Relaxed point defects in Li2Ga2SiTe2S4 (I-42d)

Each is one defect in a periodic cell, named by the atoms that it adds and removes. Nearby atoms may have rearranged, and its site needn't be the most stable one. Unless it was free, the lattice is the bulk crystal's, which may come from another functional.

Li in place of one S atom (Ga16Li17S31Si8Te16, charge -1), relaxed in r2SCAN:
88
Lattice="0 -12.0077 0 12.0077 0 0 -3.0019 3.0019 14.7176" pbc="T T T"
Si 6.032 -6.063 0
Si 0.051 -6.063 0.062
Li 3.092 -9.095 0.222
Si 11.897 -0.057 0.478
S 10.097 -1.325 0.749
S 7.396 -10.807 0.929
S 7.504 -4.841 0.936
S 4.387 -1.075 0.911
S 10.556 -7.239 1.005
S 1.531 -4.859 0.994
S 4.596 -7.262 1.086
Li -0.226 -9.362 1.473
Li 5.882 -2.965 1.588
Li 0.026 -2.87 1.578
Ga 2.737 -11.328 1.873
Li 6.052 -9.097 2.124
Ga 8.837 -0.115 2.227
Ga 2.998 -6.043 2.345
Ga 9.04 -5.993 2.273
Te 1.468 -1.28 3.464
Te 10.466 -10.619 3.615
Te 1.502 -7.723 3.573
Te 10.566 -4.413 3.602
Te 4.501 -4.451 3.674
Te 7.298 -1.533 3.724
Te 7.51 -7.448 3.756
Te 4.629 -10.661 3.865
Ga 2.901 -2.825 4.944
Ga 3.113 -9.091 5.122
Ga 9.033 -9.051 5.078
Ga 8.954 -2.992 5.055
Li 0.043 -6.045 5.402
Li 0.043 -0.067 5.51
Li 5.926 -5.955 5.626
Li 6.006 -0.018 5.839
S 10.575 -7.837 6.321
S 1.447 -4.142 6.257
S 1.522 -10.236 6.428
S 7.492 -4.2 6.426
S 10.436 -1.809 6.408
S 7.563 -10.19 6.473
S 4.507 -7.803 6.495
S 4.43 -1.833 6.468
Si 0.022 -9.029 7.335
Si -0.045 -3.022 7.29
Si 6.048 -8.991 7.389
Si 5.965 -3.022 7.362
S 1.144 -1.516 8.245
S 1.194 -7.528 8.315
S 7.252 -7.51 8.348
S -1.205 -4.535 8.27
S 4.819 -4.546 8.329
S 7.161 -1.509 8.307
S -1.213 1.513 8.292
S 4.857 1.502 8.339
Li 8.995 -3.02 9.009
Li 3.033 -2.945 8.951
Li 3.039 -8.986 9.118
Li 9 -9.049 9.217
Ga -0.028 -6.041 9.612
Ga -0.034 -0.02 9.578
Ga 6.037 -6.028 9.654
Ga 6.031 0.008 9.679
Te 1.529 -4.451 10.944
Te 7.573 -4.483 11.036
Te 4.49 -1.569 11.03
Te -1.559 -1.528 11.003
Te 1.47 1.495 11.024
Te -1.448 -7.609 11.115
Te 4.575 -7.593 11.088
Te 7.501 1.543 11.146
Ga 3.018 -6.002 12.365
Ga 2.957 -0.053 12.449
Ga 8.989 -6.099 12.493
Ga 9.039 0.016 12.562
Li -0.022 -2.972 12.805
Li 6.025 -3.041 12.923
Li 6.126 -9.073 13.303
Li 0.078 2.589 13.256
S 1.752 -7.502 13.615
S 4.202 -4.532 13.726
S 4.1 1.51 13.719
S -1.732 -4.564 13.776
S 1.784 -1.576 13.799
S 7.863 -1.614 13.768
S 7.86 -7.421 13.954
S -1.926 1.433 14.044
Si 2.903 2.998 14.695

Li in place of one S atom (Ga16Li17S31Si8Te16, charge -3), loosely relaxed in r2SCAN:
88
Lattice="0 -12.0077 0 12.0077 0 0 -3.0019 3.0019 14.7176" pbc="T T T"
Si 6.023 -0.073 0.041
Si 5.991 -6.057 0.102
Si 11.965 -0.235 0.135
S 10.193 -1.446 0.531
S 7.541 -10.842 0.915
Li -0.041 -9.011 0.89
S 10.454 -7.127 0.892
S 1.528 -4.848 0.905
S 7.47 -4.852 1.044
S 4.555 -1.152 0.991
Li 3.574 -9.708 1.144
S 4.545 -7.267 1.135
Li -0.015 -2.959 1.548
Ga 1.538 -11.258 1.741
Li 5.995 -2.929 1.809
Ga 9.2 -0.048 2.075
Li 6.245 -9.093 2.196
Ga 8.958 -6.068 2.411
Ga 2.973 -6.002 2.366
Te 11.105 -10.516 2.949
Te 1.335 -1.414 3.506
Te 10.551 -4.44 3.648
Te 4.462 -10.575 3.657
Te 1.397 -7.537 3.668
Te 4.588 -4.493 3.707
Te 7.581 -1.326 3.689
Te 7.703 -7.678 3.912
Ga 2.997 -2.811 4.872
Ga 3.041 -9.029 5.052
Ga 9.025 -2.929 5.083
Ga 9.269 -9.745 5.187
Li -0.125 0.126 5.327
Li 6.011 0.185 5.511
Li -0.077 -5.986 5.641
Li 6.172 -6.187 5.77
S 1.526 -4.094 6.22
S 1.475 -10.23 6.328
S 4.514 -1.691 6.282
S 10.571 -7.894 6.479
S 4.334 -7.739 6.488
S 7.491 -4.084 6.455
S 10.506 -1.765 6.467
S 7.239 -10.164 6.763
Si 0.069 -2.986 7.285
Si 5.921 -2.89 7.33
Si 0.081 -9.019 7.379
Si 5.725 -8.97 7.523
S -1.094 -4.549 8.194
S 6.977 -7.391 8.34
S 4.711 -4.382 8.295
S 1.261 -1.534 8.316
S 1.316 -7.574 8.399
S 7.071 -1.426 8.358
S -1.12 1.485 8.357
Li 8.93 -8.951 8.535
S 4.497 1.621 8.596
Li 8.958 -3.045 8.758
Li 2.986 -2.967 9.301
Li 2.879 -8.952 9.628
Ga 0.008 -6.081 9.582
Ga -0.005 -0.081 9.607
Ga 5.898 -5.865 9.655
Ga 5.88 0.11 9.667
Te -1.528 -7.633 10.924
Te -1.57 -1.687 10.878
Te 7.564 1.581 10.947
Te 7.541 -4.393 11.001
Te 1.444 -4.495 11.072
Te 4.538 -1.556 11.148
Te 4.563 -7.454 11.207
Te 1.353 1.412 11.222
Ga 9.01 -6.084 12.32
Ga 9.02 -0.06 12.299
Ga 2.938 -6.002 12.54
Ga 2.979 -0.067 12.547
Li -0.084 -2.963 12.927
Li 6.227 -9.134 13.125
Li 6.06 -3.111 13.086
S 4.204 1.552 13.618
Li 0.234 2.426 13.645
S -1.827 -4.562 13.744
S 7.845 -1.543 13.666
S -1.872 1.312 13.736
S 1.766 -7.541 13.805
S 7.966 -7.509 13.79
S 4.166 -4.521 13.827
S 1.772 -1.583 13.858
Si 9.004 -3.004 14.687

Li in place of one S atom (Ga16Li17S31Si8Te16, charge +2, atomic moments summing to 0.6 μB), loosely relaxed in r2SCAN:
88
Lattice="0 -12.0077 0 12.0077 0 0 -3.0019 3.0019 14.7176" pbc="T T T"
Si 0.062 -5.972 0.01
Si 5.856 -0.011 0.05
Li 3.2 -8.846 0.192
Si 0.27 -0.154 0.217
S 7.477 -10.894 0.927
S 10.478 -7.137 0.857
S 7.527 -4.785 0.925
S 10.532 -1.257 0.898
S 1.526 -4.774 0.984
S 4.308 -1.079 1.033
S 4.592 -7.103 1.118
Li 6.375 -8.824 1.495
Li 5.875 -2.983 1.537
Li 11.572 -9.112 1.582
Li -0.126 -3.125 1.826
Ga 2.246 -0.056 1.849
Ga 8.983 -6.001 2.276
Ga 8.999 -0.103 2.268
Ga 2.992 -5.905 2.366
Te 3.781 -10.18 2.962
Te 1.367 -7.56 3.565
Te 10.54 -10.589 3.663
Te 7.44 -7.531 3.682
Te 4.59 -4.452 3.719
Te 1.325 -1.569 3.709
Te 7.41 -1.576 3.652
Te 10.547 -4.6 3.757
Ga 2.847 -9.031 5.141
Ga 9.002 -9.036 5.066
Ga 8.979 -3.051 5.114
Ga 3.017 -2.952 5.091
Li -0.069 -0.072 5.63
Li 6.004 -6.024 5.689
Li -0.162 -5.919 5.98
Li 6.43 -0.327 6.018
S 4.495 -7.925 6.271
S 1.454 -10.286 6.413
S 7.516 -10.222 6.405
S 10.497 -7.875 6.396
S 1.531 -4.194 6.384
S 7.501 -4.213 6.493
S 10.452 -1.859 6.457
S 4.489 -1.808 6.471
Si 5.971 -9.071 7.336
Si 0.018 -3.027 7.339
Si -0.024 -9.058 7.37
Si 5.968 -3.034 7.423
S 7.131 -7.511 8.236
S -1.155 -4.586 8.243
S 1.206 -7.548 8.265
S 1.199 -1.516 8.267
S 7.166 -1.493 8.331
S -1.219 1.467 8.315
S 4.786 1.473 8.326
S 4.795 -4.536 8.379
Li 8.982 -3.093 8.949
Li 8.921 -9.056 9.056
Li 3.039 -2.943 9.111
Li 3.065 -8.96 9.165
Ga 0.029 -6.053 9.606
Ga -0.001 -0.041 9.588
Ga 6.013 -6.052 9.676
Ga 5.998 0.024 9.703
Te -1.568 -1.559 10.931
Te -1.495 -7.602 11.002
Te 1.521 -4.47 10.998
Te 1.565 1.48 10.951
Te 7.552 -4.518 11.091
Te 4.554 -1.583 11.117
Te 7.469 1.613 11.125
Te 4.588 -7.614 11.166
Ga 3.017 -6.009 12.402
Ga 9.032 0.022 12.403
Ga 9.111 -6.037 12.481
Ga 2.996 -0.037 12.453
Li 0.066 -9.151 12.736
Li -0.015 -2.886 12.773
Li 6.073 -3.072 13.09
Li 6.114 -9.025 13.449
S 1.719 -7.494 13.704
S 7.89 -1.498 13.744
S -1.68 1.432 13.731
S 4.157 -4.55 13.833
S -1.684 -4.475 13.767
S 1.767 -1.502 13.785
S 4.06 1.47 13.868
S 8.196 -7.443 14.129
Si 3.017 -2.958 14.706

Li in place of one Te atom (Ga16Li17S32Si8Te15, charge +1), relaxed in r2SCAN:
88
Lattice="0 -12.0077 0 12.0077 0 0 -3.0019 3.0019 14.7176" pbc="T T T"
Si -0.001 -11.959 0.041
Si 5.887 -11.837 0.28
S 10.409 -7.122 0.821
S 4.502 -7.158 0.941
S 1.465 -4.791 0.916
S 10.47 -1.19 0.91
S 1.434 -10.725 1.027
S 7.442 -4.718 0.955
Li 6.554 -8.528 1.201
S 7.451 -10.73 1.283
Li -0.091 -8.917 1.58
S 4.491 -0.727 1.593
Li 5.858 -2.885 1.687
Li 0.087 -2.908 1.768
Ga 9.007 -5.904 2.201
Ga 2.949 -5.997 2.25
Ga 9.098 -0.059 2.36
Ga 2.836 0.537 2.801
Te 1.391 -7.564 3.566
Te 7.497 -7.443 3.645
Li 6.574 -10.595 3.685
Te 10.642 -10.497 3.668
Te 4.499 -4.498 3.673
Te 10.575 -4.5 3.689
Te 7.48 -1.559 3.726
Te 1.412 -1.421 3.786
Ga 2.832 -9.529 4.536
Ga 9.092 -8.96 5.008
Ga 2.957 -3 5.104
Ga 9 -3.098 5.174
Li 0.065 -6.094 5.616
Li 5.865 -6.129 5.667
Li -0.094 -0.075 5.748
S 4.481 -8.278 5.756
S 7.441 -10.295 6.085
Li 6.541 -0.488 6.227
S 1.442 -10.288 6.311
S 7.443 -4.291 6.436
S 1.467 -4.214 6.41
S 4.491 -1.866 6.444
S 10.462 -7.832 6.459
S 10.411 -1.871 6.533
Si 5.869 -9.183 7.076
Si 0.014 -9.06 7.31
Si 5.928 -3.127 7.394
Si -0.018 -3.042 7.4
S 6.977 -7.597 8.013
S 1.225 -7.552 8.233
S 4.753 1.381 8.176
S -1.185 -4.563 8.34
S 4.698 -4.616 8.298
S 1.177 -1.518 8.316
S -1.197 1.492 8.309
S 7.118 -1.612 8.382
Li 9.008 -8.864 8.956
Li 2.96 -9.119 9.101
Li 9.042 -3.027 9.091
Li 3.009 -2.965 9.165
Ga 5.916 -6.151 9.56
Ga 0.041 -6.071 9.603
Ga -0.009 -0.01 9.639
Ga 5.965 0.022 9.648
Te 7.456 -4.559 10.921
Te -1.525 -7.564 11.011
Te 1.501 -4.492 11.034
Te -1.529 -1.528 11.046
Te 7.52 1.61 10.956
Te 4.472 -7.654 11.09
Te 4.462 -1.436 11.143
Te 1.448 1.6 11.07
Ga 8.967 -6.009 12.42
Ga 9.015 0.081 12.434
Ga 2.994 -6.02 12.459
Ga 2.931 0.118 12.555
Li -0.022 -3.003 12.947
Li 6.062 -3.022 12.92
Li -0.047 -8.885 12.996
Li 6.014 -9.157 13.056
S -1.867 -4.477 13.722
S 4.161 -4.414 13.744
S 7.789 -1.431 13.704
S 7.785 -7.504 13.762
S 1.717 -1.41 13.811
S -1.802 1.549 13.813
S 1.77 -7.389 13.904
S 4.004 1.583 14.071
Si 2.945 -2.901 14.713
Si 8.965 -2.944 14.652

Li in place of one Te atom (Ga16Li17S32Si8Te15, charge +3), loosely relaxed in r2SCAN:
88
Lattice="0 -12.0077 0 12.0077 0 0 -3.0019 3.0019 14.7176" pbc="T T T"
Si 5.943 -11.931 0.001
Si 0.047 -6.036 0.044
Si 5.972 -5.99 0.047
S 10.445 -1.09 0.809
S 1.402 -10.698 0.873
S 7.544 -4.854 0.95
S 4.511 -7.236 0.997
S 10.517 -7.214 0.96
S 1.539 -4.871 1.03
S 7.359 -10.787 1.151
Li 6.593 -8.543 1.308
S 4.615 -0.901 1.419
Ga 2.359 -0.678 1.379
Li -0.266 -3.165 1.561
Li 5.961 -3.064 1.572
Li -0.027 -8.927 1.909
Ga 9.027 -6.033 2.312
Ga 9.057 0.004 2.286
Ga 3.075 -6.009 2.371
Li 5.771 -11.39 2.978
Te 1.391 -1.648 3.524
Te 10.563 -10.48 3.69
Te 7.47 -7.518 3.744
Te 4.679 -4.52 3.703
Te 10.539 -4.494 3.705
Te 7.492 -1.541 3.653
Te 1.395 -7.398 3.801
Ga 3.088 -2.993 4.987
Ga 9.016 -9.018 5.14
Ga 9.037 -3.008 5.16
Li 0.024 -0.054 5.403
Ga 2.499 -8.436 5.844
S 4.714 -8.248 5.808
Li -0.181 -5.859 5.804
Li 6.013 -6.049 5.877
Li 6.629 -0.37 6.151
S 1.553 -4.116 6.319
S 4.536 -1.738 6.325
S 10.535 -1.747 6.404
S 1.447 -10.309 6.502
S 7.593 -10.227 6.536
S 10.498 -7.879 6.504
S 7.531 -4.149 6.499
Si 5.972 -9.085 7.35
Si 0.068 -2.944 7.303
Si -0.075 -9.151 7.448
Si 5.942 -2.986 7.356
S 1.284 -7.606 8.207
S 7.048 -7.429 8.177
S -1.104 -4.521 8.168
S 4.727 -4.501 8.245
S 1.229 -1.467 8.309
S 7.126 -1.479 8.346
S 4.78 1.525 8.404
S -1.26 1.457 8.469
Li 8.915 -8.93 8.89
Li 8.984 -3.069 8.955
Li 3.033 -2.928 9.158
Li 2.969 -9.097 9.356
Ga 0.082 -5.953 9.547
Ga 5.929 -5.96 9.625
Ga -0.008 -0.076 9.682
Ga 6.013 0.044 9.743
Te -1.568 -7.472 10.844
Te 1.538 -4.427 11.019
Te 7.449 -4.359 10.968
Te 4.509 -7.562 11.069
Te -1.492 -1.657 11.063
Te 4.519 -1.52 11.149
Te 1.436 1.505 11.122
Te 7.639 1.569 11.076
Ga 8.993 -5.898 12.323
Ga 2.976 -6.019 12.428
Ga 9.078 -0.078 12.476
Ga 2.975 0.009 12.524
Li -0.089 -8.827 12.698
Li 6.016 -9.132 12.927
Li 0.03 -3.031 13.035
Li 6.03 -2.974 13.102
S 7.716 -7.429 13.548
S 1.723 -7.501 13.75
S -1.809 -4.521 13.748
S 4.144 -4.507 13.78
S 1.779 -1.442 13.89
S 7.875 -1.441 13.906
S 4.129 1.527 13.894
S -1.74 1.648 13.863
Si 8.885 -8.807 14.608

Li in place of one Te atom (Ga16Li17S32Si8Te15, charge -1), loosely relaxed in r2SCAN:
88
Lattice="0 -12.0077 0 12.0077 0 0 -3.0019 3.0019 14.7176" pbc="T T T"
Si 11.931 -6.013 0.045
Si 11.911 0.002 0.03
S 4.464 -7.091 0.821
S 4.447 -1.188 0.754
S 1.416 -10.82 0.867
Li 6.18 -8.817 0.909
S 7.469 -4.721 0.915
S 10.438 -7.214 0.98
S 1.406 -4.824 1.02
S 10.444 -1.24 1.004
S 7.307 -10.899 1.307
Li 0.089 -8.971 1.737
Li 5.84 -2.976 1.728
Li 0.179 -2.797 1.943
Ga 8.944 -5.953 2.221
Ga 3.469 -11.397 2.331
Ga 2.906 -6.075 2.301
Ga 9.033 -0.076 2.392
Li 5.978 -10.524 3.649
Te 7.378 -7.53 3.55
Te 10.606 -10.532 3.697
Te 1.684 -7.8 3.683
Te 4.439 -4.488 3.665
Te 10.509 -4.518 3.69
Te 1.689 -1.176 3.698
Te 7.359 -1.512 3.77
Ga 3.469 -9.616 5.004
Ga 9.038 -8.948 4.97
Ga 8.927 -3.072 5.122
Ga 2.893 -2.931 5.056
Li 0.176 -6.209 5.499
Li 5.851 -6.059 5.517
Li 0.12 -0.071 5.731
S 7.301 -10.141 6.017
S 10.425 -7.788 6.381
S 7.441 -4.319 6.401
S 1.41 -4.173 6.377
S 10.408 -1.828 6.4
Li 6.149 -0.198 6.413
S 1.424 -10.171 6.523
S 4.445 -1.921 6.522
S 4.465 -7.811 6.557
Si 6.017 -8.98 7.318
Si -0.107 -9.013 7.371
Si 5.97 -3.137 7.387
Si -0.094 -3.004 7.354
S 4.913 1.411 8.242
S 7.319 -7.636 8.342
S 1.054 -7.45 8.288
S 7.196 -1.598 8.296
S 1.086 -1.462 8.265
S 4.806 -4.604 8.373
S -1.273 -4.48 8.357
S -1.336 1.546 8.383
Li 2.916 -9.07 8.505
Li 2.986 -2.946 8.903
Li 9.04 -2.967 9.244
Li 9.092 -8.94 9.412
Ga 6.055 -6.132 9.595
Ga 6.03 -0.065 9.639
Ga -0.053 0.063 9.649
Ga -0.059 -5.974 9.664
Te 4.404 -7.611 10.882
Te 7.514 -4.547 11.022
Te 1.505 -4.395 10.995
Te 4.435 -1.532 10.99
Te 7.538 1.462 11.029
Te 1.505 1.654 10.976
Te -1.459 -1.552 11.12
Te -1.409 -7.536 11.236
Ga 3.034 -5.974 12.332
Ga 3.015 0.131 12.396
Ga 8.953 -6.056 12.543
Ga 8.989 -0.061 12.519
Li 5.985 -8.989 12.676
Li 6.005 -3.016 12.816
Li 0.04 -3.071 13.109
Li 0.015 -9.028 13.46
S 7.659 -7.569 13.733
S 4.191 -4.434 13.714
S 1.809 -1.385 13.701
S 4.298 1.597 13.698
S 1.928 -7.41 13.792
S -1.878 -4.517 13.834
S 7.736 -1.557 13.751
S -1.912 1.456 13.832
Si 2.981 -2.886 14.645
Si 3.012 2.965 14.713

Li in place of one Te atom (Ga16Li17S32Si8Te15, charge -3), loosely relaxed in r2SCAN:
88
Lattice="0 -12.0077 0 12.0077 0 0 -3.0019 3.0019 14.7176" pbc="T T T"
Si 0.085 -6.001 0.056
S 4.368 -7.123 0.728
S 4.489 -1.183 0.789
S 1.409 -10.733 0.896
Li 6.051 -8.873 0.941
S 10.503 -1.21 0.915
S 7.411 -10.905 1.009
S 10.65 -7.213 0.969
S 7.478 -5.003 1.085
S 1.521 -4.811 1.082
Li 5.963 -3.072 1.554
Li 0.138 -8.921 1.897
Li 0.19 -2.808 1.888
Ga 3.409 -11.366 2.331
Ga 2.981 -6.117 2.328
Ga 9.033 -0.069 2.252
Ga 9.091 -6.46 2.866
Li 6.003 -10.864 3.163
Te 10.386 -10.407 3.627
Te 6.501 -8.164 3.645
Te 1.665 -1.16 3.649
Te 4.477 -4.46 3.669
Te 10.729 -4.335 3.686
Te 7.401 -1.496 3.658
Te 1.933 -7.895 3.797
Ga 4.053 -9.615 4.816
Ga 8.624 -8.998 4.954
Ga 2.885 -2.911 5.018
Ga 9.053 -3.004 5.057
Li 0.165 -6.182 5.542
Li -0.024 0.046 5.508
Li 5.739 -6.109 5.583
S 10.24 -7.78 6.207
S 7.478 -4.253 6.293
S 1.221 -10.114 6.404
S 1.444 -4.086 6.449
S 10.414 -1.691 6.424
Li 5.693 0.161 6.418
S 4.46 -1.889 6.469
S 7.469 -10.24 6.589
S 4.476 -7.897 6.723
Si -0.304 -8.997 7.244
Si 6.023 -3.086 7.317
Si -0.093 -2.888 7.351
Si 6.048 -8.987 7.573
S 0.896 -7.394 8.106
Li 2.74 -9.1 8.22
S 4.858 -4.569 8.302
S -1.31 -4.359 8.337
S 7.201 -1.559 8.273
S 1.102 -1.386 8.294
S -1.449 1.617 8.419
S 7.316 -7.534 8.504
S 4.848 1.458 8.495
Li 3.019 -2.924 8.827
Li 8.963 -2.948 9.345
Li 8.993 -8.946 9.499
Ga -0.109 -5.93 9.561
Ga -0.094 0.147 9.59
Ga 6.051 -6.005 9.694
Ga 6.005 -0.141 9.7
Te 4.387 -7.571 10.878
Te 1.523 -4.413 10.892
Te 1.518 1.66 10.926
Te 4.477 -1.659 11.054
Te -1.428 -1.487 11.101
Te 7.498 1.423 11.104
Te -1.433 -7.461 11.163
Te 7.412 -4.407 11.191
Ga 2.989 -5.988 12.309
Ga 2.998 0.04 12.316
Ga 8.993 -5.945 12.52
Ga 9.048 -0.019 12.543
Li 5.968 -8.948 12.72
Li 0.163 -3.046 12.986
Li 0.084 -9.084 13.193
S 4.265 1.529 13.599
S 1.864 -7.466 13.718
S 7.728 -7.527 13.67
S 4.116 -4.511 13.714
S -1.729 -4.423 13.694
S 1.829 -1.391 13.728
S 7.879 -1.498 13.835
S -1.826 1.537 13.8
Li 6.063 -3.09 13.993
Si 3.004 2.923 14.606
Si 8.963 -8.941 14.711
Si 2.978 -2.935 14.702

Li in place of one Te atom (Ga16Li17S32Si8Te15, charge +2, atomic moments summing to 0.6 μB), loosely relaxed in r2SCAN:
88
Lattice="0 -12.0077 0 12.0077 0 0 -3.0019 3.0019 14.7176" pbc="T T T"
Si 11.956 -6.004 -0.001
Si 5.949 -5.91 0.035
Si 6.082 -11.852 0.152
S 1.528 -10.969 0.743
S 10.533 -1.247 0.863
S 4.49 -7.162 0.973
S 10.468 -7.193 0.968
S 1.446 -4.81 0.968
S 7.48 -4.774 0.992
S 7.669 -10.714 1.056
Li 6.56 -8.566 1.129
Li 0.052 -9.056 1.471
Ga 2.6 -0.958 1.458
Li 6.03 -2.844 1.648
S 4.915 -0.524 1.811
Li 0.054 -2.937 1.952
Ga 8.995 -5.985 2.28
Ga 3 -5.948 2.292
Ga 9.206 -0.04 2.284
Li 6.313 -10.983 3.195
Te 1.359 -7.504 3.615
Te 4.549 -4.411 3.64
Te 10.675 -10.443 3.651
Te 7.446 -7.533 3.666
Te 10.552 -4.526 3.736
Te 7.586 -1.52 3.699
Te 1.536 -1.249 3.846
Ga 9.04 -9.019 5.058
Ga 2.98 -2.957 5.073
Ga 9.063 -3.032 5.194
Ga 2.548 -8.631 5.508
Li 5.981 -5.959 5.657
Li -0.163 0.024 5.659
S 4.688 -8.131 5.794
Li -0.145 -5.936 5.814
Li 6.565 -0.451 6.201
S 7.49 -10.274 6.308
S 1.534 -4.176 6.412
S 4.528 -1.818 6.4
S 1.435 -10.265 6.537
S 10.443 -7.872 6.503
S 7.521 -4.205 6.482
S 10.49 -1.805 6.525
Si 5.95 -9.122 7.253
Si 5.948 -3.056 7.384
Si 0.05 -2.993 7.388
Si -0.087 -9.072 7.478
S 7.06 -7.535 8.15
S -1.141 -4.555 8.245
S 4.695 1.496 8.243
S 1.196 -7.559 8.307
S 4.738 -4.575 8.264
S 1.215 -1.487 8.354
S 7.105 -1.526 8.368
S -1.259 1.445 8.419
Li 8.935 -8.953 9
Li 9.017 -3.043 8.952
Li 2.995 -3.01 9.123
Li 2.928 -9.09 9.285
Ga 0.021 -5.994 9.632
Ga 5.954 -6.045 9.595
Ga 5.886 0.027 9.642
Ga -0.024 -0.062 9.717
Te 7.483 -4.463 10.939
Te -1.556 -7.533 10.962
Te -1.551 -1.668 11.013
Te 7.47 1.534 10.966
Te 4.475 -7.573 11.059
Te 1.487 -4.437 11.06
Te 4.409 -1.496 11.092
Te 1.395 1.567 11.146
Ga 8.928 -0.094 12.349
Ga 2.986 -5.992 12.439
Ga 8.959 -5.988 12.397
Ga 2.939 0.066 12.53
Li 5.968 -9.113 12.929
Li 6.002 -3.01 12.892
Li -0.132 -8.776 12.991
Li -0.05 -3.008 13.056
S -1.886 1.5 13.528
S 7.72 -7.505 13.671
S 7.756 -1.526 13.743
S -1.869 -4.551 13.812
S 4.144 -4.423 13.765
S 1.838 -7.45 13.861
S 1.731 -1.403 13.858
S 4.113 1.527 13.952
Si 8.946 -9.02 14.531

Li in place of one Te atom (Ga16Li17S32Si8Te15, charge -4, atomic moments summing to 0.6 μB), relaxed in r2SCAN:
88
Lattice="0 -12.0077 0 12.0077 0 0 -3.0019 3.0019 14.7176" pbc="T T T"
Si 11.959 -11.97 -0.001
Si 0.009 -6.019 0.075
S 4.234 -7.058 0.572
S 4.513 -1.185 0.788
S 1.416 -10.759 0.864
Li 5.88 -8.891 0.852
S 7.428 -10.891 1.012
S 10.578 -7.229 1.008
S 10.51 -1.222 0.957
S 7.398 -4.989 1.069
S 1.442 -4.815 1.085
Li 5.95 -3.051 1.588
Li 0.074 -8.997 1.897
Li 0.118 -2.854 1.982
Ga 2.929 -6.131 2.301
Ga 9.067 -0.02 2.29
Ga 3.41 -11.358 2.379
Ga 8.973 -6.542 2.916
Li 6.119 -10.791 3.233
Te 6.149 -8.13 3.427
Te 4.448 -4.46 3.639
Te 10.362 -10.335 3.683
Te 10.629 -4.459 3.71
Te 7.418 -1.502 3.658
Te 1.615 -1.141 3.672
Te 1.87 -7.917 3.782
Ga 4.05 -9.566 4.762
Ga 8.615 -8.535 4.751
Ga 2.878 -2.9 5.016
Ga 9.041 -3.016 5.08
Li 5.729 -6.173 5.463
Li 0.18 -6.214 5.586
Li -0.037 0.16 5.571
S 7.454 -4.273 6.274
Li 5.677 0.255 6.301
S 7.482 -10.119 6.398
S 10.486 -7.782 6.392
S 1.466 -4.111 6.448
S 4.484 -1.875 6.445
S 10.446 -1.716 6.424
S 1.38 -10.137 6.522
S 4.483 -7.877 6.718
Si 6.026 -3.084 7.31
Si -0.115 -8.986 7.374
Si -0.074 -2.925 7.358
Si 6.091 -8.981 7.483
Li 2.88 -9.139 8.306
S 4.854 -4.553 8.303
S -1.274 -4.412 8.336
S 7.24 -1.587 8.265
S 1.107 -1.437 8.337
S 1.1 -7.45 8.353
S 4.916 1.446 8.436
S -1.356 1.581 8.439
S 7.331 -7.53 8.473
Li 3.024 -2.934 8.853
Li 8.983 -3.003 9.34
Li 9.069 -8.923 9.364
Ga -0.052 -5.944 9.606
Ga -0.069 0.117 9.637
Ga 6.06 -6.023 9.655
Ga 6.049 -0.136 9.662
Te 4.409 -7.574 10.87
Te 1.521 -4.385 10.947
Te 4.513 -1.642 11.048
Te 7.556 1.437 11.043
Te 1.541 1.646 10.956
Te -1.429 -1.531 11.118
Te -1.439 -7.466 11.178
Te 7.391 -4.428 11.175
Ga 2.999 -5.992 12.297
Ga 3.047 0.062 12.312
Ga 8.949 -5.976 12.518
Ga 9.027 -0.049 12.538
Li 5.988 -8.979 12.672
Li 0.121 -3.069 13.063
Li 0.07 -9.091 13.25
S 1.818 -1.365 13.646
S 4.31 1.535 13.615
S 7.701 -7.567 13.671
S 1.883 -7.487 13.704
S 4.086 -4.505 13.723
S -1.808 -4.443 13.716
S 7.82 -1.513 13.83
S -1.845 1.502 13.8
Li 5.996 -3.073 14.09
Si 3.038 2.92 14.622
Si 2.921 -2.91 14.65
